Relaxed structures: Fm-3m Al(100) on R32 Ni3Se2(10-11)

20 cells of Al(100) on 9 of Ni3Se2(10-11), with [031] along [1-10-1]; the film is strained by +0.5% and −0.7% in the plane and +0.2% along its normal. The learned potential PET-MAD placed the film on the substrate, for up to three pairs of terminations. DFT then relaxed up to 6 Å on each side of the interface, with the rest of the substrate held and the rest of the film rigid, and the same atoms of each slab alone.

The interface (Al120Ni81Se54), relaxed in r2SCAN+rVV10:
255
Lattice="12.5698 0 0 -0.1449 12.569 0 0 0 35.84" pbc="T T F"
Se 0.953 0.864 6.515
Se 5.143 0.864 6.515
Se 9.333 0.864 6.515
Se 0.904 5.054 6.515
Se 5.095 5.054 6.515
Se 9.284 5.054 6.515
Se 0.856 9.243 6.515
Se 5.046 9.243 6.515
Se 9.236 9.243 6.515
Ni 0.007 2.937 6.824
Ni 4.197 2.937 6.824
Ni 8.387 2.937 6.824
Ni -0.041 7.127 6.824
Ni 4.149 7.127 6.824
Ni 8.339 7.127 6.824
Ni -0.089 11.316 6.824
Ni 4.101 11.316 6.824
Ni 8.291 11.316 6.824
Ni 3.053 0.894 7.661
Ni 7.243 0.894 7.661
Ni 11.433 0.894 7.661
Ni 3.005 5.084 7.661
Ni 7.194 5.084 7.661
Ni 11.384 5.084 7.661
Ni 2.956 9.273 7.661
Ni 7.146 9.273 7.661
Ni 11.336 9.273 7.661
Se 2.983 3.002 8.78
Se 7.173 3.002 8.78
Se 11.363 3.002 8.78
Ni 0.927 4.16 8.754
Ni 5.117 4.16 8.754
Ni 9.307 4.16 8.754
Se 2.935 7.192 8.78
Se 7.125 7.192 8.78
Se 11.315 7.192 8.78
Ni 0.879 8.35 8.754
Ni 5.069 8.35 8.754
Ni 9.259 8.35 8.754
Se 2.887 11.381 8.78
Se 7.077 11.381 8.78
Se 11.267 11.381 8.78
Ni 0.831 12.54 8.754
Ni 5.021 12.54 8.754
Ni 9.21 12.54 8.754
Se 1.015 1.037 10.804
Se 5.205 1.037 10.804
Se 9.395 1.037 10.804
Ni 4.098 3.101 10.833
Ni 8.288 3.101 10.833
Ni 12.477 3.101 10.833
Se 0.967 5.226 10.804
Se 5.157 5.226 10.804
Se 9.347 5.226 10.804
Ni 4.049 7.29 10.833
Ni 8.239 7.29 10.833
Ni 12.429 7.29 10.833
Se 0.919 9.416 10.804
Se 5.109 9.416 10.804
Se 9.298 9.416 10.804
Ni 4.001 11.48 10.833
Ni 8.191 11.48 10.833
Ni 12.381 11.48 10.833
Ni 3.093 0.988 11.875
Ni 7.283 0.988 11.875
Ni 11.473 0.988 11.875
Ni 3.045 5.178 11.875
Ni 7.235 5.178 11.875
Ni 11.425 5.178 11.875
Ni 2.996 9.367 11.875
Ni 7.186 9.367 11.875
Ni 11.376 9.367 11.875
Se 7.177 3.072 12.92
Se 11.401 3.063 12.928
Ni 0.96 4.146 12.889
Ni 9.307 4.147 12.868
Ni 5.108 4.176 12.949
Se 7.17 7.267 12.937
Se 11.373 7.263 12.946
Ni 5.077 8.34 12.908
Ni 0.887 8.365 12.892
Ni 9.294 8.36 12.907
Se 2.944 11.46 12.945
Se 11.282 11.468 12.933
Ni 0.844 12.525 12.907
Ni 5.048 12.566 12.924
Ni 9.212 12.559 12.918
Se 3.045 3.07 12.962
Se 2.974 7.257 12.954
Se 7.122 11.458 12.967
Se 9.338 5.268 14.872
Se 0.841 9.514 14.902
Se 1.043 1.031 14.984
Se 9.372 1.084 15.014
Ni -0.014 3.092 14.958
Ni 8.284 3.167 14.962
Se 1.085 5.164 14.986
Ni -0.024 7.315 14.996
Ni 8.327 7.366 14.971
Se 5.172 9.391 14.986
Se 9.402 9.467 15.004
Ni 4.094 11.521 14.983
Ni 8.241 11.537 15.045
Ni 12.361 11.562 15.027
Se 5.2 1.091 15.053
Ni 4.08 3.161 15.125
Se 5.145 5.258 15.081
Ni 4.083 7.311 15.071
Ni 11.493 5.208 15.739
Ni 2.994 9.434 15.78
Ni 7.302 5.324 16.005
Ni 7.273 9.418 16.001
Ni 11.5 1.091 16.117
Ni 3.085 0.994 16.155
Ni 7.26 1.061 16.186
Ni 11.469 9.364 16.26
Ni 3.184 5.268 16.403
Se 2.382 7.459 16.75
Se 11.194 3.254 16.88
Se 7.216 3.259 17.001
Se 11.317 7.102 17.001
Se 2.905 11.363 16.994
Se 7.279 7.379 17.079
Se 7.08 11.441 17.126
Se 11.29 11.55 17.097
Se 2.802 3.1 17.162
Ni 9.39 8.385 17.222
Ni 5.138 0.001 17.284
Ni 9.317 0.054 17.268
Ni 0.899 12.523 17.42
Ni 5.5 4.767 17.843
Ni 0.462 2.365 18.009
Ni 4.247 7.155 18.018
Ni 0.444 8.412 18.061
Ni 9.218 3.524 18.211
Al 10.987 9.196 19.094
Al 4.768 2.861 19.202
Al 1.017 10.49 19.19
Al 2.329 1.464 19.259
Al 8.739 1.483 19.267
Al 3.591 5.338 19.302
Al 12.419 0.449 19.416
Al 6.143 0.491 19.394
Al 1.086 4.164 19.437
Al 6.088 6.589 19.418
Al 12.411 6.586 19.444
Al 2.375 7.934 19.378
Al 8.59 7.928 19.418
Al 4.874 9.081 19.377
Al 7.305 10.391 19.45
Al 3.72 11.666 19.357
Al 9.784 11.676 19.43
Al 11.181 2.909 19.48
Al 7.304 4.191 19.463
Al 9.854 5.416 19.48
Al 4.254 1.025 21.345
Al 2.99 3.506 21.315
Al 10.499 7.335 21.345
Al 0.413 8.568 21.322
Al 2.917 9.803 21.301
Al 11.72 11.02 21.281
Al 1.635 12.284 21.332
Al 10.555 0.999 21.392
Al 0.533 2.245 21.421
Al 6.741 2.298 21.351
Al 9.241 3.49 21.388
Al 5.444 4.771 21.442
Al 11.769 4.756 21.427
Al 7.979 6.037 21.404
Al 1.719 6.06 21.399
Al 4.212 7.261 21.411
Al 6.694 8.528 21.389
Al 9.213 9.807 21.376
Al 5.426 11.074 21.377
Al 7.899 12.342 21.357
Al 3.524 11.696 23.342
Al 9.805 11.692 23.348
Al 6.158 0.379 23.356
Al 12.442 0.357 23.355
Al 2.384 1.634 23.367
Al 8.648 1.637 23.372
Al 4.877 2.883 23.368
Al 11.153 2.894 23.388
Al 1.094 4.143 23.378
Al 7.378 4.155 23.391
Al 3.571 5.392 23.388
Al 9.884 5.419 23.375
Al 6.08 6.668 23.396
Al 12.384 6.681 23.365
Al 2.302 7.938 23.367
Al 8.602 7.919 23.363
Al 4.793 9.184 23.371
Al 11.107 9.185 23.358
Al 1.031 10.446 23.358
Al 7.312 10.432 23.356
Al 4.271 1.007 25.371
Al 10.555 1.007 25.371
Al 0.485 2.264 25.371
Al 6.77 2.264 25.371
Al 2.985 3.521 25.371
Al 9.27 3.521 25.371
Al 5.484 4.778 25.371
Al 11.769 4.778 25.371
Al 1.699 6.035 25.371
Al 7.983 6.035 25.371
Al 4.198 7.292 25.371
Al 10.483 7.292 25.371
Al 0.413 8.549 25.371
Al 6.698 8.549 25.371
Al 2.912 9.806 25.371
Al 9.197 9.806 25.371
Al 5.412 11.062 25.371
Al 11.697 11.062 25.371
Al 1.626 12.319 25.371
Al 7.911 12.319 25.371
Al 6.16 0.378 27.385
Al 12.445 0.378 27.385
Al 2.374 1.634 27.385
Al 8.659 1.634 27.385
Al 4.874 2.891 27.385
Al 11.159 2.891 27.385
Al 1.088 4.148 27.385
Al 7.373 4.148 27.385
Al 3.588 5.405 27.385
Al 9.873 5.405 27.385
Al 6.087 6.662 27.385
Al 12.372 6.662 27.385
Al 2.302 7.919 27.385
Al 8.587 7.919 27.385
Al 4.801 9.176 27.385
Al 11.086 9.176 27.385
Al 1.016 10.433 27.385
Al 7.301 10.433 27.385
Al 3.515 11.69 27.385
Al 9.8 11.69 27.385
Al 4.268 1.005 29.415
Al 10.553 1.005 29.415
Al 0.482 2.262 29.415
Al 6.767 2.262 29.415
Al 2.982 3.519 29.415
Al 9.267 3.519 29.415
Al 5.481 4.775 29.415
Al 11.766 4.775 29.415
Al 1.696 6.032 29.415
Al 7.981 6.032 29.415
Al 4.195 7.289 29.415
Al 10.48 7.289 29.415
Al 0.41 8.546 29.415
Al 6.695 8.546 29.415
Al 2.909 9.803 29.415
Al 9.194 9.803 29.415
Al 5.409 11.06 29.415
Al 11.694 11.06 29.415
Al 1.623 12.317 29.415
Al 7.908 12.317 29.415

The strained slab of Fm-3m Al(100) alone (Al120), relaxed in r2SCAN+rVV10:
120
Lattice="12.5698 0 0 -0.1449 12.569 0 0 0 24" pbc="T T F"
Al 6.141 0.428 7.071
Al 12.426 0.428 7.071
Al 2.355 1.685 7.071
Al 8.64 1.685 7.071
Al 4.855 2.942 7.071
Al 11.14 2.942 7.071
Al 1.069 4.199 7.071
Al 7.354 4.199 7.071
Al 3.569 5.456 7.071
Al 9.854 5.456 7.071
Al 6.068 6.713 7.071
Al 12.353 6.713 7.071
Al 2.283 7.97 7.071
Al 8.568 7.97 7.071
Al 4.782 9.227 7.071
Al 11.067 9.227 7.071
Al 0.997 10.484 7.071
Al 7.282 10.484 7.071
Al 3.496 11.741 7.071
Al 9.781 11.741 7.071
Al 4.248 1.057 9.069
Al 10.533 1.057 9.069
Al 0.463 2.314 9.069
Al 6.748 2.314 9.069
Al 2.962 3.571 9.069
Al 9.247 3.571 9.069
Al 5.462 4.828 9.069
Al 11.747 4.828 9.069
Al 1.676 6.085 9.069
Al 7.961 6.085 9.069
Al 4.176 7.342 9.069
Al 10.461 7.342 9.069
Al 0.39 8.598 9.069
Al 6.675 8.598 9.069
Al 2.89 9.855 9.069
Al 9.175 9.855 9.069
Al 5.389 11.112 9.069
Al 11.674 11.112 9.069
Al 1.604 12.369 9.069
Al 7.889 12.369 9.069
Al 6.141 0.429 11.047
Al 12.426 0.429 11.047
Al 2.356 1.686 11.047
Al 8.641 1.686 11.047
Al 4.855 2.942 11.047
Al 11.14 2.942 11.047
Al 1.07 4.199 11.047
Al 7.355 4.199 11.047
Al 3.569 5.456 11.047
Al 9.854 5.456 11.047
Al 6.069 6.713 11.047
Al 12.354 6.713 11.047
Al 2.283 7.97 11.047
Al 8.568 7.97 11.047
Al 4.783 9.227 11.047
Al 11.068 9.227 11.047
Al 0.997 10.484 11.047
Al 7.282 10.484 11.047
Al 3.497 11.741 11.047
Al 9.782 11.741 11.047
Al 4.249 1.057 13.011
Al 10.534 1.057 13.011
Al 0.463 2.314 13.011
Al 6.748 2.314 13.011
Al 2.963 3.571 13.011
Al 9.248 3.571 13.011
Al 5.462 4.828 13.011
Al 11.747 4.828 13.011
Al 1.677 6.085 13.011
Al 7.962 6.085 13.011
Al 4.176 7.342 13.011
Al 10.461 7.342 13.011
Al 0.391 8.599 13.011
Al 6.676 8.599 13.011
Al 2.89 9.856 13.011
Al 9.175 9.856 13.011
Al 5.39 11.113 13.011
Al 11.675 11.113 13.011
Al 1.604 12.369 13.011
Al 7.889 12.369 13.011
Al 6.138 0.427 15.025
Al 12.423 0.427 15.025
Al 2.353 1.684 15.025
Al 8.637 1.684 15.025
Al 4.852 2.941 15.025
Al 11.137 2.941 15.025
Al 1.067 4.198 15.025
Al 7.351 4.198 15.025
Al 3.566 5.455 15.025
Al 9.851 5.455 15.025
Al 6.066 6.712 15.025
Al 12.35 6.712 15.025
Al 2.28 7.969 15.025
Al 8.565 7.969 15.025
Al 4.779 9.226 15.025
Al 11.065 9.226 15.025
Al 0.994 10.483 15.025
Al 7.279 10.483 15.025
Al 3.494 11.74 15.025
Al 9.778 11.74 15.025
Al 4.246 1.055 17.055
Al 10.531 1.055 17.055
Al 0.46 2.312 17.055
Al 6.745 2.312 17.055
Al 2.96 3.569 17.055
Al 9.245 3.569 17.055
Al 5.459 4.825 17.055
Al 11.744 4.825 17.055
Al 1.674 6.082 17.055
Al 7.959 6.082 17.055
Al 4.173 7.339 17.055
Al 10.458 7.339 17.055
Al 0.388 8.596 17.055
Al 6.673 8.596 17.055
Al 2.888 9.853 17.055
Al 9.172 9.853 17.055
Al 5.387 11.11 17.055
Al 11.672 11.11 17.055
Al 1.602 12.367 17.055
Al 7.886 12.367 17.055
